Relaxed structures from a DFT study of HCHO adsorbed on α-cristobalite SiO2(101) with 2.4 OSiMe3 and 2.4 OH per nm²

They can include metastable forms and reference structures, such as a clean host or a free molecule. Learned potentials proposed many of the starting structures, and made any amorphous part.

A slab (C13H50O65Si36), relaxed in r2SCAN+rVV10 with the first 40 atoms held:
164
Lattice="12.8567 0 0 -2.0524 12.6918 0 0 0 29" pbc="T T F"
H 7.08 2.814 5
H 3.353 5.987 5
H -0.375 9.16 5
H 8.755 12.333 5
H 1.73 0.184 5.474
H 10.859 3.357 5.474
H 7.132 6.53 5.474
H 3.405 9.703 5.474
O 5.86 1.102 6.332
O 2.133 4.275 6.332
O 11.262 7.448 6.332
O 7.535 10.621 6.332
Si 6.589 2.542 6.355
Si 2.862 5.715 6.355
Si -0.866 8.888 6.355
Si 8.264 12.061 6.355
Si 2.254 0.294 6.843
O 9.267 0.518 6.773
Si 11.383 3.467 6.843
O 5.539 3.691 6.773
Si 7.656 6.64 6.843
O 1.812 6.864 6.773
Si 3.929 9.813 6.843
O 10.941 10.037 6.773
O 0 2.816 6.898
O 9.129 5.989 6.898
O 5.402 9.162 6.898
O 1.675 12.335 6.898
Si 5.232 0.017 7.345
O 2.383 1.84 7.29
Si 1.505 3.19 7.345
O 11.512 5.013 7.29
Si 10.634 6.363 7.345
O 7.785 8.186 7.29
Si 6.907 9.536 7.345
O 4.058 11.358 7.29
O 7.806 2.577 7.414
O 4.078 5.75 7.414
O 0.351 8.923 7.414
O 9.48 12.096 7.414
Si 9.103 1.724 7.831
Si 5.375 4.89 7.845
Si 1.65 8.066 7.843
O 10.412 2.67 7.866
O 6.681 5.843 7.866
O 2.955 9.019 7.866
Si 10.777 11.235 7.853
O -0.773 12.188 7.866
O 5.272 0.644 8.831
O 1.546 3.808 8.843
O 10.687 6.991 8.836
O 6.92 10.149 8.85
O 8.87 1.132 9.307
O 5.171 4.278 9.325
O 1.451 7.474 9.329
O 10.571 10.647 9.343
O 9.551 5.089 10.201
O 2.096 11.439 10.249
Si 4.822 0.217 10.316
O 0.48 1.898 10.266
Si 1.114 3.382 10.339
Si 10.224 6.557 10.321
O 5.843 8.246 10.268
Si 6.481 9.728 10.352
O 11.086 0.587 10.63
Si 9.596 1.186 10.742
O 7.349 3.733 10.744
Si 5.849 4.33 10.79
O 3.61 6.925 10.774
Si 2.116 7.528 10.799
O -0.133 10.114 10.784
Si -1.641 10.686 10.828
O 3.718 1.255 10.868
O 0.004 4.404 10.916
O 9.126 7.598 10.88
O 5.394 10.771 10.946
Si 8.848 4.074 11.248
O 6.093 0.272 11.304
Si 12.539 0.903 11.266
O 9.696 2.7 11.314
O 2.375 3.443 11.346
O 5.939 5.849 11.334
O 11.477 6.57 11.337
Si 5.105 7.243 11.307
O 7.75 9.774 11.348
Si 1.367 10.434 11.289
O 2.183 9.046 11.361
O -1.566 12.201 11.399
O 8.718 0.286 11.738
Si 3.616 2.536 11.85
O 4.963 3.428 11.792
O 1.22 6.625 11.781
O 10.329 9.771 11.816
Si 5.304 12.113 11.842
Si -0.111 5.715 11.863
Si 8.983 8.872 11.873
O 8.883 4.695 12.748
O 12.43 1.531 12.756
H 12.071 2.419 12.849
O 5.144 7.906 12.768
O 1.401 11.057 12.797
H 8.348 5.477 12.919
H 1.075 11.955 12.922
O 3.377 1.991 13.346
H 4.345 7.985 13.335
H 7.584 2.293 13.442
O -0.293 5.257 13.393
O 8.735 8.352 13.368
O 5.116 11.83 13.418
H 0.026 8.226 13.774
H 11.126 8.062 13.863
H 5.964 1.875 13.991
H 6.593 6.222 14.034
H 3.353 5.007 14.114
H 6.165 9.708 14.131
H 3.606 10.252 14.131
C 7.017 1.868 14.274
O 3.032 8.324 14.341
H 7.907 12.033 14.332
H 9.898 1.094 14.37
C -0.802 7.878 14.401
H 0.719 3.309 14.522
H 4.899 4.286 14.578
C 2.913 9.511 14.556
Si 7.629 0.153 14.669
C 9.492 0.191 14.831
C 3.841 4.354 14.844
Si -0.508 6.088 14.826
Si 7.966 8.136 14.82
Si 3.088 2.65 14.851
C 7.234 6.422 14.896
H 0.871 1.611 14.961
H 10.065 5.167 15.047
H 7.975 5.628 14.994
H 7.15 2.543 15.124
C 6.635 9.405 15.063
C 1.259 2.611 15.162
H 2.1 9.885 15.201
H -0.807 8.498 15.3
H 1.852 6.531 15.418
H 7.045 10.289 15.553
C 10.963 5.172 15.665
H 5.857 8.994 15.713
H 11.275 4.131 15.791
H 3.767 4.841 15.819
H 6.589 6.363 15.779
H 9.808 0.182 15.878
C 1.004 6.052 15.907
H 3.588 0.523 16.002
C 3.893 1.566 16.13
H 4.98 1.609 16.102
H 9.671 9.358 16.119
H 3.681 12.059 16.058
H 1.037 2.856 16.204
H 1.294 5.052 16.223
H 9.981 7.621 16.21
C 9.198 8.376 16.194
C 4.757 12.17 16.203
H 5.166 11.199 16.484
H 10.716 5.564 16.653
H 0.776 6.63 16.809
H 6.954 0.158 17.046
H 3.572 1.877 17.128
H 8.671 8.335 17.152

A slab (C13H50O65Si36), relaxed in r2SCAN+rVV10 with the first 40 atoms held:
164
Lattice="12.8567 0 0 -2.0524 12.6918 0 0 0 29" pbc="T T F"
H 7.08 2.814 5
H 3.353 5.987 5
H -0.375 9.16 5
H 8.755 12.333 5
H 1.73 0.184 5.474
H 10.859 3.357 5.474
H 7.132 6.53 5.474
H 3.405 9.703 5.474
O 5.86 1.102 6.332
O 2.133 4.275 6.332
O 11.262 7.448 6.332
O 7.535 10.621 6.332
Si 6.589 2.542 6.355
Si 2.862 5.715 6.355
Si -0.866 8.888 6.355
Si 8.264 12.061 6.355
Si 2.254 0.294 6.843
O 9.267 0.518 6.773
Si 11.383 3.467 6.843
O 5.539 3.691 6.773
Si 7.656 6.64 6.843
O 1.812 6.864 6.773
Si 3.929 9.813 6.843
O 10.941 10.037 6.773
O 0 2.816 6.898
O 9.129 5.989 6.898
O 5.402 9.162 6.898
O 1.675 12.335 6.898
Si 5.232 0.017 7.345
O 2.383 1.84 7.29
Si 1.505 3.19 7.345
O 11.512 5.013 7.29
Si 10.634 6.363 7.345
O 7.785 8.186 7.29
Si 6.907 9.536 7.345
O 4.058 11.358 7.29
O 7.806 2.577 7.414
O 4.078 5.75 7.414
O 0.351 8.923 7.414
O 9.48 12.096 7.414
Si 9.103 1.724 7.832
Si 5.376 4.89 7.845
Si 1.65 8.066 7.843
O 10.411 2.67 7.866
O 6.681 5.843 7.866
O 2.955 9.018 7.866
Si 10.777 11.236 7.852
O -0.773 12.188 7.866
O 5.27 0.646 8.83
O 1.546 3.808 8.843
O 10.687 6.992 8.836
O 6.921 10.149 8.849
O 8.871 1.133 9.308
O 5.171 4.278 9.324
O 1.452 7.474 9.329
O 10.572 10.646 9.343
O 9.572 5.077 10.2
Si 4.835 0.209 10.318
O 0.501 1.886 10.268
Si 1.127 3.374 10.341
Si 10.236 6.549 10.322
O 5.862 8.236 10.27
O 2.12 11.426 10.25
Si 6.493 9.721 10.352
O 11.097 0.591 10.616
Si 9.605 1.18 10.739
O 7.36 3.735 10.729
Si 5.857 4.324 10.786
O 3.621 6.927 10.763
Si 2.124 7.522 10.797
O -0.122 10.117 10.769
Si -1.633 10.68 10.824
O 3.728 1.235 10.885
O 0.015 4.387 10.93
O 9.135 7.58 10.896
O 5.405 10.757 10.956
Si 8.856 4.069 11.245
O 6.116 0.27 11.291
Si 12.548 0.897 11.263
O 9.698 2.691 11.32
O 2.396 3.436 11.338
O 5.941 5.84 11.339
O 11.497 6.564 11.329
Si 5.114 7.237 11.305
O 7.77 9.769 11.338
Si 1.376 10.429 11.287
O 2.183 9.037 11.368
O -1.565 12.192 11.404
O 8.739 0.269 11.735
O 4.982 3.41 11.787
O 1.239 6.608 11.778
O 10.347 9.755 11.811
Si 5.319 12.106 11.842
Si 3.63 2.527 11.853
Si -0.097 5.706 11.865
Si 8.995 8.865 11.874
O 8.882 4.694 12.743
O 12.431 1.527 12.752
H 12.07 2.414 12.841
O 5.149 7.904 12.765
O 1.401 11.055 12.794
H 8.343 5.474 12.909
H 1.067 11.95 12.916
H 4.351 7.976 13.336
O 3.387 1.998 13.354
H 7.594 2.288 13.429
O -0.285 5.26 13.397
O 8.741 8.363 13.373
O 5.122 11.832 13.418
H 0.03 8.226 13.77
H 11.13 8.066 13.859
H 5.973 1.885 13.988
H 6.601 6.227 14.039
H 3.32 5.029 14.072
H 6.166 9.711 14.128
H 3.609 10.245 14.121
C 7.028 1.874 14.266
O 3.042 8.316 14.348
H 9.903 1.086 14.374
C -0.799 7.882 14.398
H 7.907 12.024 14.355
H 0.716 3.31 14.519
H 4.88 4.334 14.53
C 2.921 9.504 14.554
Si 7.629 0.157 14.669
C 9.492 0.189 14.842
Si 3.093 2.681 14.848
C 3.824 4.393 14.807
Si -0.509 6.092 14.828
Si 7.969 8.143 14.823
C 7.245 6.427 14.899
H 0.889 1.614 14.96
H 10.066 5.164 15.027
H 7.989 5.635 14.991
H 7.169 2.553 15.111
C 6.63 9.404 15.063
C 1.264 2.62 15.16
H 2.108 9.88 15.199
H -0.803 8.505 15.295
H 1.843 6.545 15.441
H 7.029 10.287 15.563
C 10.956 5.177 15.657
H 5.846 8.984 15.701
H 11.271 4.137 15.792
H 3.756 4.894 15.775
H 6.604 6.362 15.784
H 9.801 0.189 15.891
C 0.994 6.058 15.921
H 3.666 12.084 16.043
H 3.605 0.588 16.057
C 3.913 1.633 16.148
H 5 1.674 16.106
H 9.669 9.376 16.116
H 1.038 2.863 16.201
H 1.287 5.059 16.233
H 9.986 7.641 16.216
C 9.2 8.393 16.197
C 4.742 12.178 16.196
H 5.136 11.2 16.473
H 10.695 5.572 16.64
H 0.755 6.631 16.823
H 6.944 0.159 17.044
H 3.604 1.977 17.139
H 8.675 8.355 17.156

A slab (C13H50O65Si36), relaxed in r2SCAN+rVV10 with the first 40 atoms held:
164
Lattice="12.8567 0 0 -2.0524 12.6918 0 0 0 29" pbc="T T F"
H 7.08 2.814 5
H 3.353 5.987 5
H -0.375 9.16 5
H 8.755 12.333 5
H 1.73 0.184 5.474
H 10.859 3.357 5.474
H 7.132 6.53 5.474
H 3.405 9.703 5.474
O 5.86 1.102 6.332
O 2.133 4.275 6.332
O 11.262 7.448 6.332
O 7.535 10.621 6.332
Si 6.589 2.542 6.355
Si 2.862 5.715 6.355
Si -0.866 8.888 6.355
Si 8.264 12.061 6.355
Si 2.254 0.294 6.843
O 9.267 0.518 6.773
Si 11.383 3.467 6.843
O 5.539 3.691 6.773
Si 7.656 6.64 6.843
O 1.812 6.864 6.773
Si 3.929 9.813 6.843
O 10.941 10.037 6.773
O 0 2.816 6.898
O 9.129 5.989 6.898
O 5.402 9.162 6.898
O 1.675 12.335 6.898
Si 5.232 0.017 7.345
O 2.383 1.84 7.29
Si 1.505 3.19 7.345
O 11.512 5.013 7.29
Si 10.634 6.363 7.345
O 7.785 8.186 7.29
Si 6.907 9.536 7.345
O 4.058 11.358 7.29
O 7.806 2.577 7.414
O 4.078 5.75 7.414
O 0.351 8.923 7.414
O 9.48 12.096 7.414
Si 9.103 1.724 7.831
Si 5.375 4.89 7.846
Si 1.65 8.066 7.843
O 10.412 2.67 7.866
O 6.681 5.842 7.866
O 2.955 9.018 7.866
Si 10.777 11.235 7.853
O -0.773 12.188 7.866
O 5.273 0.644 8.831
O 1.546 3.808 8.843
O 10.687 6.991 8.836
O 6.921 10.149 8.85
O 8.87 1.132 9.307
O 5.171 4.278 9.325
O 1.45 7.473 9.328
O 10.571 10.647 9.343
O 9.551 5.088 10.201
O 2.095 11.438 10.248
Si 4.822 0.216 10.316
O 0.479 1.897 10.265
Si 1.113 3.381 10.339
Si 10.224 6.556 10.321
O 5.844 8.245 10.267
Si 6.481 9.727 10.351
O 11.085 0.586 10.631
Si 9.595 1.185 10.742
O 7.349 3.733 10.745
Si 5.849 4.329 10.79
O 3.61 6.924 10.772
Si 2.116 7.527 10.798
O -0.133 10.113 10.784
Si -1.642 10.685 10.828
O 3.718 1.254 10.867
O 0.004 4.403 10.917
O 9.126 7.597 10.881
O 5.394 10.77 10.945
Si 8.848 4.074 11.249
O 6.092 0.27 11.304
Si 12.539 0.902 11.266
O 9.695 2.699 11.315
O 2.375 3.441 11.346
O 5.938 5.849 11.334
O 11.477 6.569 11.337
Si 5.105 7.242 11.305
O 7.75 9.772 11.349
Si 1.367 10.434 11.289
O 2.182 9.045 11.36
O -1.567 12.201 11.399
O 8.717 0.285 11.737
Si 3.616 2.534 11.85
O 4.962 3.427 11.792
O 1.221 6.623 11.78
O 10.328 9.771 11.816
Si 5.304 12.111 11.842
Si -0.111 5.714 11.863
Si 8.983 8.871 11.873
O 8.883 4.695 12.749
O 12.43 1.531 12.755
H 12.07 2.418 12.848
O 5.143 7.908 12.766
O 1.402 11.057 12.797
H 8.352 5.479 12.918
H 1.076 11.955 12.922
O 3.376 1.989 13.345
H 4.343 7.983 13.334
H 7.582 2.292 13.441
O -0.293 5.256 13.393
O 8.736 8.351 13.369
O 5.116 11.828 13.418
H 0.027 8.226 13.776
H 11.127 8.061 13.864
H 5.962 1.871 13.991
H 6.592 6.222 14.031
H 3.358 5.002 14.122
H 6.163 9.704 14.131
H 3.604 10.247 14.131
C 7.016 1.867 14.273
O 3.029 8.318 14.339
H 7.909 12.035 14.326
H 9.897 1.097 14.369
C -0.802 7.877 14.402
H 0.72 3.307 14.522
H 4.902 4.277 14.586
C 2.911 9.505 14.555
Si 7.629 0.152 14.669
C 9.493 0.192 14.829
Si -0.508 6.087 14.827
Si 7.966 8.134 14.82
Si 3.088 2.644 14.852
C 3.844 4.346 14.851
C 7.232 6.422 14.894
H 0.868 1.608 14.96
H 10.064 5.167 15.047
H 7.971 5.626 14.993
H 7.148 2.542 15.124
C 6.637 9.405 15.063
C 1.258 2.608 15.162
H 2.097 9.879 15.2
H -0.808 8.496 15.303
H 1.853 6.526 15.419
H 7.049 10.291 15.547
C 10.963 5.171 15.664
H 5.861 8.998 15.717
H 11.274 4.129 15.788
H 3.77 4.831 15.827
H 6.585 6.363 15.775
H 9.81 0.18 15.875
C 1.003 6.048 15.908
H 3.585 0.512 15.994
C 3.89 1.554 16.127
H 4.977 1.597 16.101
H 9.67 9.354 16.124
H 3.684 12.055 16.058
H 1.036 2.852 16.204
H 1.292 5.048 16.224
H 9.98 7.617 16.211
C 9.197 8.371 16.196
C 4.76 12.168 16.202
H 5.171 11.199 16.484
H 10.717 5.56 16.654
H 0.777 6.628 16.809
H 6.955 0.158 17.045
H 3.567 1.86 17.126
H 8.669 8.328 17.154

A slab (C13H50O65Si36), relaxed in r2SCAN+rVV10 with the first 40 atoms held:
164
Lattice="12.8567 0 0 -2.0524 12.6918 0 0 0 29" pbc="T T F"
H 7.08 2.814 5
H 3.353 5.987 5
H -0.375 9.16 5
H 8.755 12.333 5
H 1.73 0.184 5.474
H 10.859 3.357 5.474
H 7.132 6.53 5.474
H 3.405 9.703 5.474
O 5.86 1.102 6.332
O 2.133 4.275 6.332
O 11.262 7.448 6.332
O 7.535 10.621 6.332
Si 6.589 2.542 6.355
Si 2.862 5.715 6.355
Si -0.866 8.888 6.355
Si 8.264 12.061 6.355
Si 2.254 0.294 6.843
O 9.267 0.518 6.773
Si 11.383 3.467 6.843
O 5.539 3.691 6.773
Si 7.656 6.64 6.843
O 1.812 6.864 6.773
Si 3.929 9.813 6.843
O 10.941 10.037 6.773
O 0 2.816 6.898
O 9.129 5.989 6.898
O 5.402 9.162 6.898
O 1.675 12.335 6.898
Si 5.232 0.017 7.345
O 2.383 1.84 7.29
Si 1.505 3.19 7.345
O 11.512 5.013 7.29
Si 10.634 6.363 7.345
O 7.785 8.186 7.29
Si 6.907 9.536 7.345
O 4.058 11.358 7.29
O 7.806 2.577 7.414
O 4.078 5.75 7.414
O 0.351 8.923 7.414
O 9.48 12.096 7.414
Si 9.104 1.722 7.835
Si 5.376 4.891 7.847
Si 1.649 8.069 7.84
O 10.411 2.671 7.866
O 6.681 5.844 7.866
O 2.957 9.017 7.865
Si 10.778 11.235 7.851
O -0.774 12.19 7.866
O 5.284 0.639 8.835
O 10.675 6.999 8.829
O 6.934 10.148 8.848
O 1.521 3.802 8.851
O 8.881 1.122 9.309
O 5.179 4.293 9.333
O 1.435 7.487 9.325
O 10.588 10.634 9.339
O 9.614 5.066 10.224
O 2.138 11.4 10.231
Si 4.851 0.183 10.318
O 0.49 1.888 10.299
Si 10.256 6.549 10.321
O 5.895 8.218 10.272
Si 6.519 9.706 10.346
Si 1.127 3.371 10.361
O 11.097 0.578 10.649
O 7.376 3.764 10.723
O 3.642 6.945 10.671
Si 9.598 1.161 10.75
Si 5.863 4.316 10.798
Si 2.142 7.525 10.774
O -0.1 10.099 10.778
Si -1.61 10.666 10.817
O 3.736 1.196 10.895
O 9.148 7.565 10.907
O 0.03 4.373 11
O 5.407 10.712 10.953
O 6.12 0.225 11.311
Si 12.552 0.88 11.285
O 9.685 2.67 11.331
O 2.424 3.419 11.322
Si 8.873 4.065 11.26
O 11.545 6.596 11.285
Si 5.111 7.223 11.282
O 7.79 9.762 11.336
Si 1.398 10.426 11.296
O 5.91 5.823 11.393
O 2.204 9.027 11.381
O -1.55 12.179 11.394
O 8.733 0.235 11.735
O 5.007 3.365 11.776
O 1.291 6.587 11.759
O 10.362 9.748 11.806
Si 3.644 2.499 11.851
Si -0.077 5.736 11.873
Si 9.013 8.855 11.88
Si 5.325 12.057 11.855
O 12.462 1.463 12.798
O 8.902 4.668 12.763
O 5.056 7.822 12.788
O 1.416 11.082 12.783
H 12.087 2.338 12.936
H 8.432 5.488 12.94
H 4.683 8.698 12.924
H 1.324 12.037 12.872
O 3.395 1.979 13.353
O -0.298 5.419 13.433
O 8.751 8.357 13.375
H 0.034 8.514 13.443
O 5.145 11.696 13.409
H 7.694 2.139 13.624
H 11.2 8.213 13.852
H 6.007 1.74 13.954
H -1.536 11.004 13.96
H 3.885 4.961 14.113
H -0.625 12.642 14.053
H 9.914 0.333 14.238
C -0.637 8.157 14.23
H 6.417 9.874 14.344
C 7.018 1.694 14.36
H 0.951 3.628 14.397
H 6.914 6.062 14.475
H 2.29 6.838 14.488
H 5.269 3.999 14.631
C -0.956 11.722 14.574
Si -0.138 6.444 14.75
Si 5.479 12.637 14.755
Si 3.208 2.68 14.863
C 4.229 4.24 14.86
Si 8.139 8.162 14.905
H 0.857 2.02 15.125
C 1.395 2.97 15.145
H 8.55 5.674 15.056
H -0.546 8.855 15.067
C 6.578 9.147 15.14
C 7.311 12.645 15.103
C 7.714 6.367 15.158
H 5.707 8.491 15.172
H 7.056 2.327 15.252
C 1.633 6.545 15.31
H 7.712 11.663 15.354
H 2.006 5.613 15.73
O -0.712 11.519 15.734
H 4.207 4.74 15.831
H 10.602 5.679 15.786
H 9.575 0.621 15.942
H 9.745 9.759 15.928
H 3.442 11.802 15.866
H 3.301 0.521 16.066
H 4.88 1.33 16.105
C 3.805 1.488 16.149
H 1.236 3.417 16.129
C 11.652 5.707 16.082
H 1.712 7.316 16.082
C 9.41 8.739 16.134
H 6.627 9.691 16.085
C 4.492 11.898 16.145
H 7.318 6.246 16.171
H 10.293 8.104 16.162
H 11.965 4.68 16.284
H 4.857 10.902 16.395
H 11.727 6.271 17.015
H 4.545 12.512 17.047
H 3.569 1.886 17.14
H 8.967 8.736 17.134

A slab (C13H50O65Si36), relaxed in r2SCAN+rVV10 with the first 40 atoms held:
164
Lattice="12.8567 0 0 -2.0524 12.6918 0 0 0 29" pbc="T T F"
H 7.08 2.814 5
H 3.353 5.987 5
H -0.375 9.16 5
H 8.755 12.333 5
H 1.73 0.184 5.474
H 10.859 3.357 5.474
H 7.132 6.53 5.474
H 3.405 9.703 5.474
O 5.86 1.102 6.332
O 2.133 4.275 6.332
O 11.262 7.448 6.332
O 7.535 10.621 6.332
Si 6.589 2.542 6.355
Si 2.862 5.715 6.355
Si -0.866 8.888 6.355
Si 8.264 12.061 6.355
Si 2.254 0.294 6.843
O 9.267 0.518 6.773
Si 11.383 3.467 6.843
O 5.539 3.691 6.773
Si 7.656 6.64 6.843
O 1.812 6.864 6.773
Si 3.929 9.813 6.843
O 10.941 10.037 6.773
O 0 2.816 6.898
O 9.129 5.989 6.898
O 5.402 9.162 6.898
O 1.675 12.335 6.898
Si 5.232 0.017 7.345
O 2.383 1.84 7.29
Si 1.505 3.19 7.345
O 11.512 5.013 7.29
Si 10.634 6.363 7.345
O 7.785 8.186 7.29
Si 6.907 9.536 7.345
O 4.058 11.358 7.29
O 7.806 2.577 7.414
O 4.078 5.75 7.414
O 0.351 8.923 7.414
O 9.48 12.096 7.414
Si 9.103 1.723 7.832
Si 1.647 8.068 7.837
Si 10.778 11.238 7.848
O 10.411 2.67 7.866
Si 5.377 4.888 7.857
O 6.679 5.847 7.865
O 2.956 9.014 7.867
O -0.772 12.19 7.865
O 5.306 0.634 8.835
O 1.56 3.817 8.837
O 10.655 6.979 8.843
O 6.914 10.153 8.846
O 8.864 1.117 9.3
O 1.402 7.484 9.316
O 10.584 10.65 9.339
O 5.209 4.29 9.352
O 0.42 1.92 10.212
O 2.114 11.433 10.234
Si 4.829 0.215 10.315
Si 1.085 3.388 10.318
O 9.508 5.127 10.29
Si 10.208 6.582 10.346
O 5.856 8.26 10.309
Si 6.487 9.747 10.351
O 11.065 0.559 10.65
O 3.604 6.936 10.644
Si 9.581 1.184 10.739
O 3.719 1.272 10.815
Si 2.108 7.525 10.762
O -0.108 10.122 10.773
Si -1.605 10.719 10.812
O 7.334 3.764 10.887
Si 5.828 4.338 10.851
O -0.021 4.428 10.866
O 9.145 7.657 10.915
O 5.378 10.768 10.945
Si 12.528 0.915 11.239
O 9.699 2.699 11.285
O 11.491 6.61 11.328
Si 5.057 7.243 11.284
O 7.763 9.832 11.333
Si 1.393 10.432 11.287
O 6.065 0.257 11.354
O 2.324 3.415 11.353
Si 8.857 4.085 11.352
O 5.868 5.858 11.408
O 2.205 9.034 11.351
O -1.526 12.243 11.357
O 8.689 0.296 11.737
Si 3.574 2.514 11.842
O 4.907 3.432 11.826
Si -0.111 5.724 11.829
O 1.242 6.611 11.761
O 10.356 9.839 11.819
Si 9.008 8.955 11.87
Si 5.293 12.102 11.863
O 12.443 1.555 12.727
H 12.039 2.423 12.828
O 4.926 7.849 12.787
O 1.44 11.044 12.788
O 9.006 4.603 12.865
H 4.445 8.678 12.882
H 1.13 11.944 12.927
O 3.315 1.904 13.299
H 8.515 5.358 13.254
O -0.287 5.252 13.356
O 8.765 8.544 13.401
O 5.158 11.744 13.43
H 8.26 2.178 13.789
H 0.146 8.341 13.773
H 10.195 0.028 13.974
H 6.533 1.897 14.015
H 11.281 8.009 13.97
H 6.628 4.635 14.332
O 7.635 6.397 14.277
C -0.597 7.892 14.439
H 6.144 9.563 14.355
C 7.521 1.727 14.454
H 0.948 3.27 14.616
H 2.289 6.369 14.558
H 5.64 6.053 14.692
Si 7.996 7.956 14.712
Si 5.789 12.6 14.723
Si -0.153 6.114 14.777
C 7.627 12.31 14.845
Si 2.973 1.879 14.916
C 6.613 5.585 14.872
H 7.887 11.253 14.918
H 0.519 1.609 14.994
H 0.344 12.171 15.14
H 2.094 12.385 15.14
C 1.22 2.409 15.229
C 6.465 8.906 15.162
H 4.117 4.029 15.316
H 7.566 2.272 15.402
C 1.617 6.069 15.367
H 5.63 8.241 15.392
H -0.596 8.479 15.361
C 3.206 0.124 15.491
H 10.55 5.192 15.542
H 10.079 0.122 15.73
H 5.187 2.678 15.694
H 1.921 5.083 15.717
C 4.158 3.034 15.767
C 11.559 5.245 15.96
H 10.049 7.391 15.992
H 6.659 9.52 16.044
H 11.903 4.219 16.112
C 9.184 8.035 16.131
H 1.757 6.775 16.191
H 9.546 9.062 16.238
H 4.704 10.936 16.217
H 1.095 2.685 16.28
C 6.861 5.36 16.348
C 4.901 12.009 16.253
H 3.945 12.519 16.38
H 7.861 4.951 16.508
H 3.204 0.076 16.584
H 6.13 4.658 16.749
H 3.911 3.139 16.827
H 11.507 5.732 16.936
H 6.775 6.291 16.913
H 8.698 7.755 17.067
H 5.502 12.211 17.144

A slab (C12H48O64Si36), relaxed in r2SCAN+rVV10 with the first 40 atoms held:
160
Lattice="12.8567 0 0 -2.0524 12.6918 0 0 0 29" pbc="T T F"
H 7.08 2.814 5
H 3.353 5.987 5
H -0.375 9.16 5
H 8.755 12.333 5
H 1.73 0.184 5.474
H 10.859 3.357 5.474
H 7.132 6.53 5.474
H 3.405 9.703 5.474
O 5.86 1.102 6.332
O 2.133 4.275 6.332
O 11.262 7.448 6.332
O 7.535 10.621 6.332
Si 6.589 2.542 6.355
Si 2.862 5.715 6.355
Si -0.866 8.888 6.355
Si 8.264 12.061 6.355
Si 2.254 0.294 6.843
O 9.267 0.518 6.773
Si 11.383 3.467 6.843
O 5.539 3.691 6.773
Si 7.656 6.64 6.843
O 1.812 6.864 6.773
Si 3.929 9.813 6.843
O 10.941 10.037 6.773
O 0 2.816 6.898
O 9.129 5.989 6.898
O 5.402 9.162 6.898
O 1.675 12.335 6.898
Si 5.232 0.017 7.345
O 2.383 1.84 7.29
Si 1.505 3.19 7.345
O 11.512 5.013 7.29
Si 10.634 6.363 7.345
O 7.785 8.186 7.29
Si 6.907 9.536 7.345
O 4.058 11.358 7.29
O 7.806 2.577 7.414
O 4.078 5.75 7.414
O 0.351 8.923 7.414
O 9.48 12.096 7.414
Si 9.104 1.722 7.834
Si 5.377 4.891 7.847
Si 1.649 8.069 7.84
O 10.411 2.671 7.866
O 6.681 5.845 7.866
O 2.957 9.015 7.865
Si 10.778 11.235 7.854
O -0.774 12.19 7.865
O 5.28 0.634 8.836
O 1.523 3.801 8.85
O 10.677 7.001 8.828
O 6.933 10.151 8.847
O 8.88 1.123 9.309
O 5.181 4.295 9.334
O 1.431 7.485 9.325
O 10.587 10.639 9.344
O 9.607 5.067 10.214
O 2.12 11.406 10.238
Si 4.839 0.186 10.321
O 0.489 1.885 10.298
Si 10.248 6.55 10.316
O 5.874 8.226 10.261
Si 6.507 9.71 10.342
Si 1.123 3.37 10.357
O 11.095 0.576 10.649
Si 9.599 1.163 10.749
O 7.375 3.766 10.735
O 3.632 6.935 10.675
Si 5.863 4.323 10.799
Si 2.135 7.525 10.774
O -0.111 10.097 10.788
Si -1.62 10.668 10.828
O 3.732 1.216 10.883
O 9.137 7.565 10.897
O 5.399 10.722 10.948
O 0.021 4.377 10.982
O 6.111 0.233 11.311
Si 12.55 0.882 11.291
O 9.688 2.672 11.329
O 2.414 3.429 11.325
Si 8.875 4.067 11.258
O 11.532 6.596 11.289
Si 5.103 7.226 11.275
O 7.772 9.756 11.34
Si 1.389 10.423 11.303
O 5.912 5.833 11.389
O 2.208 9.029 11.375
O -1.554 12.18 11.406
O 8.727 0.243 11.734
Si 3.639 2.51 11.847
O 4.999 3.382 11.781
O 1.277 6.594 11.762
O 10.346 9.746 11.809
Si 5.317 12.066 11.85
Si -0.086 5.733 11.864
Si 9 8.852 11.875
O 12.446 1.488 12.792
O 8.918 4.678 12.758
O 5.05 7.832 12.78
O 1.428 11.06 12.795
H 12.069 2.365 12.904
H 8.46 5.507 12.925
H 4.665 8.704 12.907
H 1.081 11.949 12.923
O 3.393 1.994 13.349
O -0.308 5.393 13.419
O 8.729 8.334 13.365
O 5.143 11.706 13.406
H 0.003 8.476 13.464
H 7.668 2.154 13.613
H 11.163 8.19 13.851
H 5.984 1.749 13.95
H 3.841 4.97 14.146
C -0.68 8.119 14.24
H 9.904 0.381 14.255
H 6.82 6.065 14.344
H 6.406 9.889 14.307
C 6.998 1.708 14.353
H 0.919 3.602 14.405
H 2.232 6.807 14.587
H 5.229 4.017 14.668
Si 5.468 12.654 14.747
Si -0.199 6.397 14.753
Si 3.182 2.675 14.857
C 4.184 4.247 14.89
Si 8.073 8.126 14.872
H 0.849 1.959 15.044
H 8.394 5.623 15.046
C 1.363 2.919 15.131
C 7.577 6.343 15.085
H -0.592 8.812 15.08
C 6.551 9.168 15.111
C 7.297 12.671 15.107
H 7.038 2.342 15.243
H 5.658 8.544 15.163
H 7.703 11.687 15.339
C 1.55 6.489 15.379
H 10.51 5.587 15.68
H 1.913 5.546 15.782
H 3.437 11.801 15.847
H 4.147 4.737 15.866
H 3.358 0.484 15.988
H 9.549 0.631 15.963
C 11.544 5.625 16.027
H 6.632 9.724 16.047
H 9.665 9.666 15.964
H 4.879 1.372 16.125
C 3.795 1.475 16.134
H 1.174 3.314 16.132
H 7.099 6.238 16.064
H 10.22 8.002 16.142
C 9.338 8.638 16.138
C 4.482 11.91 16.137
H 11.864 4.598 16.217
H 1.602 7.237 16.176
H 4.857 10.92 16.395
H 11.566 6.164 16.977
H 4.52 12.53 17.036
H 3.501 1.817 17.13
H 8.888 8.596 17.134
